Relaxed structures: Fm-3m Al(110) on Fm-3m K2SiF6(110)

4 cells of Al(110) on 1 of K2SiF6(110), with [1-10] along [1-10]; the film is strained by −0.6% and −0.6% in the plane and +0.8% along its normal. The learned potential PET-MAD placed the film on the substrate, for up to three pairs of terminations. DFT then relaxed up to 6 Å on each side of the interface, with the rest of the substrate held and the rest of the film rigid, and the same atoms of each slab alone.

The interface (Al36F42K14Si7), relaxed in r2SCAN+rVV10:
99
Lattice="5.5895 0 0 0 7.9047 0 0 0 46.08" pbc="T T F"
F 1.22 0.007 6.807
F 4.361 0.007 6.807
Si 5.587 0.004 7.945
F 5.584 1.702 7.998
K 2.792 1.873 8.017
K 2.793 6.04 8.011
F 5.588 6.211 7.995
F 1.187 0.002 9.188
F 4.397 0.002 9.188
F 1.602 3.955 9.541
F 3.981 3.953 9.54
K 5.587 1.949 10.79
F 2.792 2.262 10.752
Si 2.793 3.955 10.754
F 2.791 5.647 10.756
K 5.587 5.956 10.79
F 1.592 3.955 11.945
F 3.993 3.953 11.944
F 1.201 0 12.426
F 4.388 0 12.426
Si 0 0 13.627
F 0 1.699 13.627
K 2.795 1.976 13.627
K 2.795 5.929 13.627
F 0 6.206 13.627
F 1.201 0 14.829
F 4.388 0 14.829
F 1.593 3.952 15.221
F 3.996 3.952 15.221
K 0 1.976 16.422
F 2.795 2.253 16.422
Si 2.795 3.952 16.422
F 2.795 5.651 16.422
K 0 5.929 16.422
F 1.593 3.952 17.624
F 3.996 3.952 17.624
F 1.201 0 18.016
F 4.388 0 18.016
Si 0 0 19.217
F 0 1.699 19.217
K 2.795 1.976 19.217
K 2.795 5.929 19.217
F 0 6.206 19.217
F 1.201 0 20.418
F 4.388 0 20.418
F 1.595 3.954 20.863
F 3.992 3.954 20.864
K 5.589 1.981 22.021
K 5.589 5.927 22.022
F 2.794 2.263 22.064
Si 2.793 3.953 22.064
F 2.795 5.644 22.063
F 1.598 3.953 23.269
F 3.99 3.954 23.268
F 1.21 0.004 23.586
F 4.376 0.004 23.586
Si 5.588 0.003 24.757
F 0 1.676 24.774
F 5.589 6.233 24.776
K 2.794 2.037 24.945
K 2.794 5.874 24.941
F 1.233 0.002 25.969
F 4.355 0.001 25.971
Al 1.398 0.01 28.133
Al 4.19 0.01 28.133
Al 1.393 3.963 28.086
Al 4.196 3.963 28.086
Al 0 1.972 29.372
Al 2.794 1.98 29.382
Al 2.794 5.946 29.383
Al -0.001 5.953 29.373
Al 1.399 0.011 30.896
Al 4.189 0.011 30.896
Al 1.396 3.963 30.851
Al 4.193 3.963 30.851
Al 0 2.004 32.272
Al 2.794 2.005 32.271
Al 0 5.922 32.272
Al 2.794 5.921 32.271
Al 1.397 0.011 33.745
Al 4.192 0.011 33.745
Al 1.397 3.963 33.745
Al 4.192 3.963 33.745
Al 0.001 1.985 35.19
Al 2.796 1.985 35.19
Al 0.001 5.938 35.19
Al 2.796 5.938 35.19
Al 1.398 0.01 36.571
Al 4.193 0.01 36.571
Al 1.398 3.962 36.571
Al 4.193 3.962 36.571
Al 0 1.986 38.044
Al 2.795 1.986 38.044
Al 0 5.939 38.044
Al 2.795 5.939 38.044
Al 1.398 0.011 39.38
Al 4.192 0.011 39.38
Al 1.398 3.964 39.38
Al 4.192 3.964 39.38

The strained slab of Fm-3m Al(110) alone (Al36), relaxed in r2SCAN+rVV10:
36
Lattice="5.5895 0 0 0 7.9047 0 0 0 25.6" pbc="T T F"
Al 1.393 0.014 7.155
Al 4.188 0.014 7.155
Al 1.393 3.966 7.155
Al 4.188 3.966 7.155
Al 2.791 1.99 8.453
Al 5.585 1.99 8.453
Al 2.791 5.942 8.453
Al 5.585 5.942 8.453
Al 1.393 0.014 9.924
Al 4.188 0.014 9.924
Al 1.393 3.966 9.924
Al 4.188 3.966 9.924
Al 2.79 1.99 11.325
Al 5.585 1.99 11.325
Al 2.79 5.942 11.325
Al 5.585 5.942 11.325
Al 1.392 0.014 12.791
Al 4.186 0.014 12.791
Al 1.392 3.966 12.791
Al 4.186 3.966 12.791
Al 2.79 1.989 14.237
Al 5.585 1.989 14.237
Al 2.79 5.941 14.237
Al 5.585 5.941 14.237
Al 1.393 0.013 15.618
Al 4.188 0.013 15.618
Al 1.393 3.965 15.618
Al 4.188 3.965 15.618
Al 2.789 1.989 17.091
Al 5.584 1.989 17.091
Al 2.789 5.942 17.091
Al 5.584 5.942 17.091
Al 1.393 0.015 18.427
Al 4.187 0.015 18.427
Al 1.393 3.967 18.427
Al 4.187 3.967 18.427
